Relaxed structures: amorphous SiO2/HfO2 with an oxide layer of 75% Ag and 25% Li

Each slab has the added oxide between SiO2 below and HfO2 above. Learned potentials melted, quenched and relaxed it. DFT then relaxed only its middle, for up to 12 steps.

A slab (Ag6Hf24Li2O100Si24), relaxed in r2SCAN:
156
Lattice="10.5 0 0 0 10.5 0 0 0 28" pbc="T T F"
O 4.413 2.258 5.077
O 3.94 5.146 5.127
O 2.058 3.404 5.266
O 4.41 7.723 5.381
O 2.868 0.084 5.537
O 1.858 6.798 5.536
O 5.436 10.142 5.468
Si 3.628 3.621 5.611
O 9.622 7.086 5.585
O 7.02 7.79 5.742
Si 4.308 0.776 5.825
O 0.536 1.276 5.774
Si 3.434 6.524 5.863
Si 5.616 8.594 6.032
O 0.703 9.109 5.955
O 10.113 3.799 6.106
Si 0.883 2.815 6.195
O 7.891 5.193 6.215
Si 0.564 7.515 6.213
Si 8.194 6.815 6.336
Si 1.424 10.497 6.274
O 8.135 2.381 6.927
Si 8.693 3.921 6.88
O 3.928 3.719 7.2
O 4.317 1.161 7.417
O 3.536 6.479 7.473
O 5.439 8.671 7.649
O 1.507 2.741 7.711
O 0.491 7.145 7.809
O 1.609 0.13 7.896
O 6.822 0.281 7.945
O 8.406 7.182 7.917
Si 7.302 1.797 8.211
Si 4.563 2.6 8.154
O 6.127 2.892 8.252
O 8.848 4.271 8.44
Si 1.221 1.483 8.698
Si 6.03 9.64 8.799
O 10.135 1.556 8.9
Si 9.74 7.282 8.855
Si 3.646 6.551 9.045
O 5.224 6.552 9.512
O 9.835 8.74 9.553
O 4.082 2.679 9.668
O 3.032 5.218 9.747
O 2.783 7.783 9.683
O 4.801 10.181 9.74
O 7.818 1.725 9.758
O 7.038 8.926 9.845
Si 8.838 4.685 9.989
O 9.7 6.09 9.994
O 1.859 1.589 10.181
Si 9.341 1.792 10.287
O 7.307 5.016 10.465
O 9.478 3.377 10.789
Si 6.049 5.99 10.797
Si 3.16 2.241 10.902
Si 9.97 9.34 11.069
O 9.822 0.495 11.174
Si 2.377 7.999 11.258
Si 3.246 5.114 11.352
Si 4.557 10.161 11.36
O 0.929 8.715 11.514
Si 7.086 8.716 11.486
O 4.894 5.144 11.646
O 6.555 7.201 11.717
O 3.936 1.117 11.774
O 2.799 3.597 11.766
O 3.512 9.009 11.826
O 2.54 6.482 11.939
O 8.656 8.834 11.883
O 6.01 9.838 12.024
Ag 5.962 3.674 12.932
O 7.115 2.471 14.121
Ag 7.208 0.338 14.32
O 7.139 8.591 14.265
O 10.469 8.386 14.488
Ag 8.3 4.152 14.721
Ag 5.141 8.958 15.138
Li 0.783 5.244 15.223
O 9.436 5.834 15.311
O 2.357 6.309 15.326
Hf 8.677 7.91 15.295
Hf 1.604 8.147 15.518
O 3.084 9.586 15.572
Ag 5.787 3.287 15.696
O 8.591 9.428 16.624
Ag 6.233 0.597 16.857
O 4.158 1.618 16.908
O 0.966 1.628 17.046
O 8.321 1.685 16.966
O 0.926 4.542 17.003
O 7.998 7.032 17.047
O 4.348 7.1 17.039
O 0.901 9.602 16.959
O 0.743 7.125 17.093
Hf 2.618 0.374 17.19
O 4.605 4.396 17.192
Hf 2.897 5.648 17.301
Hf 9.786 0.388 17.449
O 7.731 4.49 17.473
Hf 9.552 5.57 17.47
Li 6.251 5.795 17.493
O 6.191 9.384 18.346
Hf 4.308 2.855 18.534
O 2.882 9.404 18.546
Hf 8.069 2.892 18.564
Hf 0.99 3.094 18.551
Hf 4.603 8.179 18.642
Hf 7.911 8.325 18.585
Hf 0.939 8.317 18.686
O 2.703 4.152 18.785
O 9.766 4.119 18.883
O 9.693 9.467 18.932
O 2.674 1.607 19.033
O 6.191 2.133 19.011
O 2.639 6.87 19.025
O 9.772 1.626 19.092
O 6.247 6.935 19.126
O 9.693 6.902 19.074
O 0.957 2.835 20.729
O 4.458 2.833 20.727
O 7.959 2.833 20.727
O 0.957 8.086 20.737
O 4.457 8.084 20.731
O 7.962 8.083 20.734
O 0.96 0.308 20.926
O 4.46 0.307 20.924
O 7.963 0.307 20.927
O 0.959 5.56 20.929
O 4.458 5.559 20.928
O 7.961 5.558 20.927
Hf 2.71 1.423 21.212
Hf 6.212 1.421 21.211
Hf 9.711 1.423 21.213
Hf 2.709 6.674 21.22
Hf 6.21 6.672 21.218
Hf 9.71 6.674 21.221
Hf 0.958 4.086 22.315
Hf 4.459 4.084 22.313
Hf 7.96 4.084 22.313
Hf 0.96 9.339 22.319
Hf 4.46 9.337 22.316
Hf 7.962 9.336 22.317
O 2.711 2.792 22.683
O 6.209 2.792 22.681
O 9.707 2.791 22.686
O 2.708 5.232 22.743
O 6.209 5.232 22.741
O 9.71 5.231 22.743
O 2.715 8.043 22.691
O 6.207 8.044 22.686
O 9.708 8.041 22.695
O 2.709 10.485 22.739
O 6.211 10.484 22.738
O 9.712 10.483 22.742

A slab (Ag6Hf24Li2O100Si24), relaxed in r2SCAN:
156
Lattice="10.5 0 0 0 10.5 0 0 0 28" pbc="T T F"
O 0.461 9.756 5.111
O 0.655 1.933 5.216
O 9.621 7.134 5.306
O 3.019 0.403 5.544
O 9.746 4.379 5.61
Si 1.363 0.512 5.72
Si 9.87 8.713 5.805
O 8.379 9.39 5.794
Si 10.28 2.947 6.201
O 5.738 10.232 6.224
Si 9.252 5.818 6.254
Si 4.124 10.233 6.601
O 8.962 2.128 6.739
O 7.651 5.815 6.659
O 4.944 6.432 6.737
O 3.642 8.702 6.662
Si 7.14 9.61 6.851
O 2.16 6.698 7.2
O 1.25 0.537 7.337
O 0.056 8.493 7.257
Si 3.674 7.267 7.373
O 0.745 3.134 7.517
Si 6.43 6.566 7.452
O 6.796 8.162 7.515
O 10.139 5.967 7.61
Si 0.728 7.141 7.853
O 7.773 0.113 7.965
O 4.055 0.388 8.095
Si 8.644 1.46 8.191
Si 0.999 1.764 8.373
Li 0.831 4.593 8.918
O 10.064 1.257 8.971
O 7.968 2.662 9.046
O 6.143 5.999 8.974
O 3.961 7.389 8.968
O 2.285 2.002 9.219
O 1.185 7.067 9.403
O 2.824 5.033 9.538
Si 3.736 0.977 9.64
Si 2.75 6.679 9.898
O 4.29 2.484 10.184
O 10.226 3.702 10.308
O 5.146 0.167 10.427
Si 8.569 3.332 10.412
O 2.617 10.408 10.415
Si 3.585 3.912 10.541
Si 6.298 5.535 10.549
O 7.651 4.631 10.67
O 10.39 9.731 10.942
O 4.923 4.756 10.998
Li 3.77 8.95 11.073
O 7.691 9.569 11.233
O 2.978 7.234 11.328
Si 1.259 0.058 11.352
O 0.839 1.612 11.513
O 8.405 2.2 11.526
Si 0.721 3.209 11.627
O 2.3 3.745 11.592
O 6.525 6.728 11.629
Si 6.179 10.191 11.588
Si 9.157 9.435 11.991
O 5.313 8.947 12.239
O 6.573 0.836 12.714
O 10.333 3.75 12.818
O 1.674 10.003 12.79
Si 8.073 1.481 12.937
Si 5.793 7.494 12.89
O 9.45 8.103 12.859
O 9.171 0.225 13.085
Ag 2.474 7.439 13.438
O 4.633 6.624 13.506
O 6.758 8 14.119
O 8.236 2.519 14.155
Ag 3.831 4.8 14.168
O 0.746 5.428 14.432
Hf 0.86 0.075 14.526
O 0.777 2.07 14.548
Hf 10.075 7.008 14.466
Hf 9.949 3.655 14.793
O 1.12 8.325 14.941
Ag 6.31 3.536 15.113
O 8.785 5.418 15.112
Ag 2.686 2.569 15.3
O 2.54 0.086 15.433
Si 6.476 8.81 15.518
O 7.551 10.008 15.63
O 5.024 9.551 15.761
Ag 1.988 5.306 16.098
O 10.143 10.208 16.16
O 3.799 7.126 16.402
O 9.543 7.543 16.391
Hf 2.878 8.857 16.421
O 9.563 2.364 16.608
O 6.675 7.676 16.737
O 4.102 2.436 16.79
O 6.759 2.021 16.913
O 6.689 4.933 17.009
Hf 8.356 0.696 17.076
Si 10.155 8.878 17.136
Hf 5.023 0.629 17.249
O 10.402 4.747 17.18
Hf 8.61 5.758 17.235
Hf 4.969 5.999 17.572
O 1.156 8.562 17.632
O 3.132 5.02 17.807
O 3.564 9.989 17.926
O 6.616 10.274 18.134
O 9.003 9.431 18.159
Hf 10.167 3.134 18.403
Hf 6.776 3.294 18.549
Hf 3.461 3.227 18.576
Hf 7.08 8.419 18.638
O 8.502 4.327 18.731
O 1.579 2.397 18.861
O 8.458 6.969 18.903
O 5.078 1.843 19.04
O 8.623 1.774 18.964
O 5.171 4.414 18.961
O 5.363 7.25 19.019
Ag 1.761 9.746 19.472
O 3.385 3.121 20.688
O 6.887 3.122 20.689
O 10.388 3.12 20.691
O 3.388 8.371 20.686
O 6.89 8.373 20.685
O 10.39 8.373 20.684
O 3.387 0.594 20.881
O 6.889 0.596 20.883
O 10.387 0.593 20.885
O 3.388 5.845 20.884
O 6.885 5.844 20.883
O 10.384 5.844 20.885
Hf 1.637 1.708 21.173
Hf 5.138 1.709 21.17
Hf 8.639 1.709 21.174
Hf 1.636 6.958 21.169
Hf 5.137 6.96 21.17
Hf 8.635 6.958 21.171
Hf 3.386 4.372 22.273
Hf 6.884 4.372 22.273
Hf 10.386 4.372 22.275
Hf 3.387 9.622 22.271
Hf 6.888 9.623 22.271
Hf 10.387 9.62 22.272
O 1.637 3.076 22.645
O 5.136 3.076 22.643
O 8.638 3.077 22.646
O 1.636 8.326 22.64
O 5.139 8.328 22.641
O 8.637 8.327 22.642
O 1.638 0.268 22.698
O 5.136 0.268 22.695
O 8.636 0.269 22.7
O 1.637 5.518 22.696
O 5.136 5.518 22.698
O 8.633 5.518 22.699

A slab (Ag6Hf24Li2O100Si24), relaxed in r2SCAN:
156
Lattice="10.5 0 0 0 10.5 0 0 0 28" pbc="T T F"
O 3.448 8.718 5.002
O 6.03 9.548 5.132
O 0.634 7.739 5.157
O 8.596 8.468 5.49
O 4.009 0.845 5.598
Si 2.166 7.961 5.728
Si 4.506 9.771 5.713
O 7.993 0.663 5.763
O 9.42 3.087 5.882
Si 7.485 9.611 5.905
O 9.349 5.873 5.974
O 2.666 6.396 5.954
Si 9.773 7.464 6.046
O 10.472 0.589 6.148
O 3.148 3.468 6.066
Si 9.185 1.55 6.442
Si 3.411 1.947 6.661
Si 9.834 4.478 6.687
Si 2.521 4.906 6.662
O 0.948 4.583 6.836
O 1.863 9.152 6.842
Si 1.078 0.036 7.204
O 2.069 1.305 7.319
O 4.611 9.432 7.311
O 7.209 9.273 7.468
O 10.144 7.732 7.623
O 8.902 1.745 8.042
O 4.399 2.02 7.958
O 3.348 5.159 8.02
O 9.188 4.302 8.176
Si 5.838 8.989 8.266
O 0.243 10.16 8.544
O 5.655 7.423 8.654
Si 10.239 8.685 8.981
Si 9.354 2.914 9.079
Si 4.642 2.109 9.504
O 0.36 2.538 9.612
Si 3.5 4.74 9.581
O 5.735 9.706 9.688
O 3.359 1.224 9.938
O 4.629 3.65 9.887
O 0.909 7.996 9.858
O 3.54 8.369 10.015
O 8.947 8.907 9.966
Si 4.805 7.355 10.076
O 5.99 1.607 10.225
O 2.144 4.231 10.272
O 4.085 5.968 10.374
O 8.509 3.063 10.46
Si 2.145 8.367 10.842
Si 1.214 3.076 10.9
Si 5.879 0.174 10.973
O 5.79 7.487 11.341
Si 2.986 0.691 11.407
O 2.063 9.885 11.44
Si 8.667 9.432 11.531
O 7.244 10.255 11.693
O 2.026 1.986 11.848
O 4.523 0.27 11.947
Si 8.995 3.701 11.882
O 0.129 3.844 11.855
O 8.343 5.173 12.002
O 2.078 7.248 11.993
O 9.864 10.203 12.217
Ag 10.458 6.701 12.309
O 8.409 8.033 12.394
Hf 7.085 6.62 12.496
O 8.697 2.844 13.21
Ag 2.559 7.982 13.83
Ag 10.154 9.123 14.032
O 6.372 6.275 14.223
Ag 0.057 1.303 14.346
O 6.287 3.156 14.259
O 2.302 0.677 14.645
Si 7.821 2.744 14.604
Ag 3.199 2.636 14.777
O 8.242 1.334 15.242
O 3.97 4.538 15.419
Hf 5.977 4.754 15.467
O 8.133 3.966 15.684
O 10.002 8.035 15.741
O 2.798 8.686 15.742
Ag 6.753 10.433 15.793
Li 1.111 7.06 15.976
Si 2.328 10.255 15.951
O 0.972 10.354 16.828
O 3.566 0.091 17.039
O 5.574 3.456 17.089
O 5.142 6.236 17.13
O 7.76 6.163 17.09
O 10.288 2.903 17.195
O 2.655 6.364 17.231
O 5.799 9.176 17.244
O 10.438 6.065 17.33
Li 9.027 1.129 17.375
Hf 9.043 7.715 17.383
Hf 9.105 4.505 17.502
Hf 3.705 4.577 17.503
Hf 3.942 8.033 17.491
O 2.908 2.597 17.612
O 8.832 9.691 17.852
Si 3.403 1.175 18.236
O 7.362 1.219 18.511
O 2.197 8.371 18.606
Hf 0.591 9.864 18.744
Hf 0.973 2.78 18.793
Hf 6.283 2.804 18.815
Hf 6.385 6.21 18.768
Hf 1.285 6.414 18.816
Hf 6.931 9.726 18.774
O 7.543 4.37 18.851
O 2.135 4.555 18.889
O 2.115 0.847 19.14
O 4.749 1.218 19.137
O 7.557 7.825 19.054
O 10.256 7.934 19.155
O 10.15 1.097 19.272
O 10.152 4.414 19.297
O 4.89 4.576 19.259
O 4.861 7.796 19.258
O 0.816 2.765 20.896
O 6.066 2.755 20.897
O 0.819 6.253 20.891
O 6.068 6.257 20.894
O 0.818 9.756 20.895
O 6.069 9.751 20.896
O 3.541 2.754 21.09
O 8.789 2.759 21.087
O 3.543 6.254 21.087
O 8.792 6.257 21.084
O 3.543 9.753 21.087
O 8.794 9.759 21.09
Hf 4.657 1.004 21.381
Hf 9.907 1.01 21.38
Hf 4.658 4.506 21.38
Hf 9.91 4.508 21.377
Hf 4.661 8.004 21.38
Hf 9.91 8.005 21.375
Hf 2.073 2.756 22.478
Hf 7.323 2.756 22.48
Hf 2.074 6.253 22.476
Hf 7.326 6.255 22.477
Hf 2.074 9.753 22.478
Hf 7.324 9.754 22.479
O 0.78 1.011 22.849
O 6.03 1.005 22.85
O 6.032 4.508 22.85
O 0.782 8.005 22.847
O 3.22 1.002 22.903
O 8.471 1.007 22.905
O 0.781 4.511 22.853
O 3.223 4.504 22.904
O 8.474 4.506 22.903
O 3.223 8.004 22.904
O 6.033 8.006 22.854
O 8.474 8.005 22.9

A slab (Ag6Hf24Li2O100Si24), relaxed in r2SCAN:
156
Lattice="10.5 0 0 0 10.5 0 0 0 28" pbc="T T F"
O 0.962 0.732 5.238
O 6.463 9.793 5.185
O 8.982 10.395 5.245
O 8.366 7.775 5.423
O 3.79 0.089 5.466
O 9.45 2.54 5.486
O 7.145 3.904 5.566
Si 9.97 1.032 5.846
O 9.337 5.275 5.795
Si 7.912 9.303 5.764
O 4.889 5.607 5.869
O 4.597 8.189 5.913
Si 5.062 9.721 6.023
Si 2.286 0.317 6.102
O 4.737 3.018 6.109
Si 8.681 3.822 6.133
Si 5.747 4.28 6.3
Si 9.066 6.73 6.477
Si 4.341 6.861 6.774
O 0.046 7.358 6.807
O 1.889 9.407 6.814
O 2.49 1.681 6.976
O 2.732 6.909 7.119
Si 3.699 2.698 7.298
Si 1.471 7.931 7.371
O 7.829 9.237 7.397
O 9.979 0.842 7.462
O 5.452 10.163 7.562
O 8.011 6.479 7.737
O 8.748 3.639 7.753
O 3.157 4.156 7.839
O 6.177 4.528 7.851
O 5.326 6.929 8.083
O 4.516 2.015 8.517
O 0.675 4.201 8.477
Si 6.609 5.971 8.458
Si 6.807 9.943 8.452
O 7.606 0.82 8.808
Si 9.249 0.845 8.921
Si 9.744 3.673 9.004
O 1.302 8.06 8.963
Si 2.194 4.385 9.119
O 9.762 2.199 9.639
O 6.473 9.008 9.724
O 2.453 5.836 9.833
Si 3.848 2.02 10.034
O 6.861 5.921 10.043
O 9.613 10.137 9.951
O 2.66 3.165 10.112
O 9.191 4.666 10.13
Si 1.839 7.302 10.274
O 3.156 0.587 10.43
O 5.063 2.369 11.048
Si 7.952 5.184 10.995
O 2.822 8.395 11.021
O 0.582 6.894 11.191
Si 6.396 9.228 11.337
Si 3.342 9.887 11.532
Si 9.177 10.167 11.542
O 7.16 3.963 11.714
O 7.559 10.307 11.658
O 4.955 9.859 11.759
O 8.619 6.219 12.042
O 9.575 8.738 12.233
O 9.821 0.918 12.278
Si 5.82 3.131 12.258
Si 9.927 7.172 12.273
O 6.522 8.047 12.398
Ag 5.526 6.264 12.646
O 4.8 4.254 12.861
O 2.75 10.238 12.996
O 6.344 2.12 13.389
Ag 8.636 2.56 13.411
O 0.02 6.744 13.72
Li 5.59 9.165 13.675
O 2.215 5.243 13.839
O 10.205 4.048 13.944
Ag 0.173 0.526 14.068
Si 0.628 5.297 14.263
O 3.387 2.369 14.628
Hf 3.739 4.286 14.631
Ag 7.566 4.939 14.742
Hf 3.094 0.466 14.883
O 4.75 9.823 15.145
O 5.326 5.463 15.263
Ag 6.527 2.368 15.459
Li 2.028 7.179 15.638
O 1.279 10.491 15.737
Ag 10.05 2.765 15.913
O 0.763 5.58 15.85
O 3.309 4.711 16.677
O 8.789 4.859 16.734
O 9.173 0.818 16.796
O 3.533 7.846 16.821
O 3.627 0.692 16.928
O 8.956 8.111 16.896
O 0.943 7.96 16.958
Hf 4.848 6.12 17.119
Hf 10.382 9.73 17.108
Hf 4.859 9.5 17.15
Hf 10.09 6.367 17.257
O 6.082 7.765 17.292
O 6.895 2.592 17.514
O 1.315 2.709 17.89
O 6.573 10.074 18.091
Hf 7.952 1.106 18.342
O 6.073 5.197 18.258
Hf 2.365 4.343 18.433
Hf 7.772 4.304 18.364
Hf 7.671 8.202 18.433
Hf 2.45 1.171 18.453
Hf 2.32 7.922 18.488
O 1.242 9.958 18.526
O 1.07 6.001 18.585
O 3.622 6.25 18.902
O 8.73 6.327 18.89
O 3.759 9.517 18.912
O 9.028 9.73 18.908
O 8.979 2.739 19.014
O 3.626 2.776 19
O 2.509 0.982 20.585
O 7.762 0.988 20.571
O 2.51 4.472 20.592
O 7.762 4.484 20.571
O 2.512 7.97 20.584
O 7.764 7.982 20.568
O 5.032 0.984 20.768
O 10.287 0.984 20.78
O 5.034 4.482 20.774
O 10.287 4.482 20.783
O 5.036 7.98 20.765
O 10.29 7.985 20.775
Hf 3.914 2.732 21.07
Hf 9.171 2.734 21.063
Hf 3.917 6.23 21.07
Hf 9.173 6.234 21.059
Hf 3.919 9.73 21.062
Hf 9.174 9.734 21.06
Hf 1.254 0.98 22.171
Hf 6.503 0.985 22.153
Hf 1.252 4.479 22.176
Hf 6.506 4.484 22.156
Hf 1.254 7.979 22.169
Hf 6.505 7.983 22.151
O 2.546 2.724 22.549
O 7.793 2.738 22.528
O 2.545 6.229 22.544
O 7.794 6.238 22.523
O 2.546 9.725 22.532
O 7.793 9.735 22.521
O 0.102 2.731 22.6
O 5.354 2.734 22.59
O 0.102 6.234 22.596
O 5.354 6.237 22.59
O 0.103 9.732 22.597
O 5.354 9.734 22.583

A slab (Ag6Hf24Li2O100Si24), relaxed in r2SCAN:
156
Lattice="10.5 0 0 0 10.5 0 0 0 28" pbc="T T F"
O 3.967 4.629 5.01
O 3.258 1.998 5.245
O 1.226 3.705 5.301
O 4.621 7.228 5.342
Si 2.859 3.557 5.604
O 6.643 5.344 5.672
Si 5.016 5.669 5.756
O 6.356 9.007 6.007
O 9.648 1.973 6.073
O 9.304 4.615 6.053
O 8.404 7.239 6.11
O 3.869 9.921 6.061
O 8.76 9.915 6.234
Si 10.417 3.417 6.283
Si 4.815 8.59 6.276
Si 8.084 5.656 6.437
Si 3.644 0.997 6.491
Si 7.81 8.662 6.639
Si 8.967 0.831 7.022
O 5.014 1.647 7.08
O 2.965 3.715 7.216
O 4.716 5.544 7.334
O 2.458 1.23 7.634
O 7.546 1.38 7.58
O 0.539 3.223 7.802
O 4.599 8.04 7.806
O 2.336 6.853 7.99
O 8.011 5.58 8.066
Si 6.07 1.26 8.227
Si 2.073 2.758 8.168
Si 3.93 6.607 8.232
O 9.85 0.458 8.316
O 7.625 8.585 8.272
O 5.637 10.237 8.595
O 10.43 6.488 8.79
O 0.984 8.976 8.881
Si 1.285 7.414 9.085
Si 9.057 5.878 9.216
Si 6.579 9.165 9.392
O 5.901 2.195 9.495
Si 0.159 10.249 9.546
O 2.549 3.224 9.627
O 4.074 6.103 9.739
O 0.921 1.067 10.14
O 5.929 7.961 10.211
O 7.409 10.098 10.424
O 1.816 7.141 10.574
O 8.875 5.468 10.685
O 10.003 9.576 10.89
O 9.85 3.123 10.972
Si 5.989 2.564 11.063
O 7.172 3.645 11.122
Si 3.196 6.419 11.076
Si 2.967 3.465 11.187
Si 0.469 2.016 11.42
O 4.502 3.056 11.459
Si 8.651 4.074 11.613
O 2.785 4.992 11.684
Si 5.679 7.719 11.871
O 6.396 1.337 12.03
O 1.855 2.617 11.987
O 4.058 7.374 12.022
Si 6.954 10.327 11.98
O 6.651 6.644 12.427
O 5.793 9.293 12.363
O 10.297 1.088 12.535
Si 9.851 10.033 12.488
O 8.264 10.021 12.887
O 8.754 4.315 13.157
O 0.249 9.217 13.511
Ag 3.734 2.577 14.328
Ag 7.238 3.246 14.318
Ag 10.383 3.65 14.35
Ag 6.859 6.046 14.54
Li 3.601 8.102 14.818
Li 7.407 8.657 14.84
O 1.664 7.528 14.929
Si 0.241 8.355 14.936
O 5.649 2.058 15.028
O 1.815 3.088 15.012
Ag 2.046 5.291 15.025
O 9.237 7.752 15.014
O 5.481 8.207 14.985
Ag 5.384 10.417 15.009
O 0.378 9.111 16.402
O 3.797 3.72 16.818
O 7.264 3.704 16.782
O 0.007 3.814 16.806
O 7.203 6.426 16.756
O 3.676 6.468 16.786
O 7.279 8.948 16.779
O 3.615 8.97 16.754
O 3.64 1.226 16.856
O 7.325 1.2 16.943
O 0.161 1.317 16.876
Hf 1.95 2.578 17.031
O 0.209 6.593 17.04
Hf 5.438 7.83 17.02
Hf 5.47 2.473 17.12
Hf 8.896 7.678 17.146
Hf 2.006 7.716 17.215
Hf 8.941 2.537 17.332
Hf 3.755 5.092 18.339
Hf 0.249 10.435 18.338
Hf 3.67 10.371 18.336
Hf 0.173 5.095 18.394
Hf 7.167 5.087 18.365
Hf 7.244 10.317 18.357
O 1.93 3.99 18.488
O 5.446 9.24 18.487
O 9.097 9.205 18.471
O 5.495 3.94 18.616
O 1.88 9.205 18.578
O 5.465 6.485 18.745
O 1.945 1.244 18.798
O 5.448 1.218 18.779
O 8.912 3.942 18.762
O 2.03 6.473 18.836
O 8.861 6.467 18.807
O 8.995 1.209 18.877
O 0.205 0.078 20.487
O 3.71 0.079 20.491
O 7.207 0.081 20.49
O 0.208 5.328 20.487
O 3.709 5.329 20.49
O 7.203 5.329 20.492
O 0.209 2.604 20.682
O 3.71 2.606 20.683
O 7.204 2.607 20.684
O 0.207 7.856 20.682
O 3.71 7.855 20.683
O 7.205 7.857 20.681
Hf 1.96 1.49 20.97
Hf 5.457 1.488 20.974
Hf 8.956 1.49 20.971
Hf 1.958 6.741 20.969
Hf 5.458 6.739 20.972
Hf 8.957 6.741 20.971
Hf 0.209 4.075 22.07
Hf 3.709 4.075 22.073
Hf 7.207 4.075 22.076
Hf 0.208 9.328 22.071
Hf 3.71 9.325 22.074
Hf 7.208 9.326 22.074
O 1.954 0.121 22.444
O 5.461 0.119 22.45
O 8.96 0.12 22.446
O 1.955 5.37 22.44
O 5.457 5.368 22.448
O 8.959 5.367 22.441
O 1.961 2.928 22.497
O 5.456 2.925 22.505
O 8.957 2.926 22.497
O 1.96 8.18 22.495
O 5.458 8.176 22.501
O 8.957 8.178 22.497

A slab (Ag6Hf24Li2O100Si24), relaxed in r2SCAN:
156
Lattice="10.5 0 0 0 10.5 0 0 0 29" pbc="T T F"
O 2.502 4.258 5.403
O 5.231 5.897 5.625
O 10.445 3.09 5.821
Si 3.899 4.96 6.053
O 7.493 2.953 6.247
O 7.966 6.501 6.282
Si 1.437 3.488 6.416
O 4.702 3.563 6.38
Si 9.06 3.06 6.762
Si 6.396 6.218 6.769
O 0.376 6.528 6.795
O 3.147 6.063 7.025
O 2.119 2.193 7.08
Si 6.14 3.351 7.129
Si 9.309 6.097 7.165
O 9.16 4.525 7.406
O 5.918 7.503 7.625
O 6.425 4.864 7.706
Si 1.668 5.991 7.715
O 9.197 1.808 7.795
O 1.319 4.409 7.776
O 5.834 2.175 8.199
O 3.481 0.656 8.445
O 5.696 10.062 8.363
Si 2.323 1.757 8.633
O 9.209 6.753 8.613
Si 6.169 8.598 8.784
Si 5.029 0.92 8.863
O 7.749 8.847 8.976
O 0.892 1.212 9.154
O 1.892 6.64 9.195
Si 9.854 1.72 9.278
O 2.937 2.783 9.753
O 9.892 3.24 9.808
Si 8.622 7.706 9.784
O 8.903 0.759 10.144
O 5.601 8.147 10.23
O 4.982 1.238 10.463
Si 1.65 6.377 10.772
O 7.819 6.721 10.758
O 9.451 8.735 10.806
Si 3.873 2.323 11.016
O 0.27 5.498 10.956
Si 9.884 4.101 11.176
Si 8.761 10.145 11.294
O 1.969 7.894 11.395
O 4.673 3.584 11.585
O 8.385 4.474 11.563
O 2.72 5.519 11.64
O 7.139 9.884 11.664
Si 6.012 8.591 11.752
O 2.961 1.576 12.116
Si 7.723 5.891 12.206
O 4.517 9.086 12.243
O 10.443 2.984 12.251
Si 3.016 8.492 12.528
O 9.503 0.328 12.595
O 6.382 5.137 12.833
O 6.708 7.567 12.772
Si 5.166 4.119 13.039
Ag 6.356 1.013 13.084
O 2.197 9.737 13.174
Si 10.089 1.772 13.28
Si 2.681 5.775 13.26
O 8.933 6.206 13.271
Si 2.51 0.835 13.485
O 3.193 7.295 13.604
O 3.88 4.833 13.802
O 1.161 5.667 13.777
O 1.021 1.309 13.911
O 5.491 2.829 13.951
Li 0.466 9.267 14.022
Si 10.175 6.183 14.393
O 9.244 2.254 14.523
Ag 8.083 8.333 14.451
O 3.525 1.005 14.672
O 10.256 7.761 14.769
Ag 7.682 1.36 15.515
Ag 7.696 4.43 15.504
O 9.838 5.029 15.453
Li 0.41 3.23 15.729
Hf 4.514 2.38 15.807
O 2.84 3.494 16.085
Ag 4.227 6.045 16.216
O 5.825 0.72 16.289
O 5.625 4.124 16.271
Ag 9.448 4.293 17.692
O 3.849 7.735 17.686
O 8.057 0.383 17.763
O 0.775 2.746 17.833
Hf 6.197 9.916 17.811
O 0.781 0.06 17.875
O 4.323 2.486 17.928
O 7.712 8.384 17.855
O 7.564 3.036 18.006
Hf 2.469 3.811 18.045
O 0.613 8.099 18.014
O 4.154 10.271 18.082
Hf 5.848 4.01 18.312
Hf 9.55 9.54 18.32
O 1.492 5.462 18.441
Hf 2.387 9.272 18.367
O 6.298 5.897 18.778
O 4.021 4.949 18.915
O 9.239 5.846 19.293
Hf 4.353 6.858 19.392
O 6.135 0.436 19.492
Hf 0.706 1.552 19.456
Hf 7.885 1.711 19.465
Hf 0.508 6.742 19.468
Hf 7.711 7.106 19.47
Hf 4.191 1.268 19.567
O 2.408 0.209 19.817
O 9.526 0.362 19.781
O 2.505 2.761 19.887
O 2.51 7.92 19.926
O 5.893 8.151 19.938
O 9.535 2.84 20.01
O 5.93 2.88 20.016
O 9.428 8.285 19.97
O 0.717 1.696 21.614
O 4.214 1.696 21.614
O 7.716 1.698 21.613
O 0.718 6.946 21.616
O 4.216 6.946 21.617
O 7.72 6.947 21.616
O 0.723 4.223 21.81
O 4.221 4.222 21.81
O 7.722 4.225 21.808
O 0.721 9.472 21.81
O 4.22 9.472 21.81
O 7.721 9.473 21.807
Hf 2.471 3.108 22.1
Hf 5.971 3.109 22.098
Hf 9.471 3.11 22.098
Hf 2.47 8.358 22.102
Hf 5.97 8.36 22.099
Hf 9.47 8.359 22.1
Hf 0.721 0.445 23.198
Hf 4.221 0.445 23.198
Hf 7.722 0.446 23.196
Hf 0.723 5.694 23.2
Hf 4.223 5.693 23.2
Hf 7.723 5.694 23.199
O 2.467 1.738 23.573
O 5.968 1.739 23.569
O 9.468 1.739 23.569
O 2.474 4.546 23.625
O 5.974 4.547 23.624
O 9.472 4.548 23.623
O 2.468 6.988 23.575
O 5.969 6.989 23.572
O 9.471 6.989 23.573
O 2.472 9.796 23.624
O 5.973 9.798 23.623
O 9.471 9.797 23.623
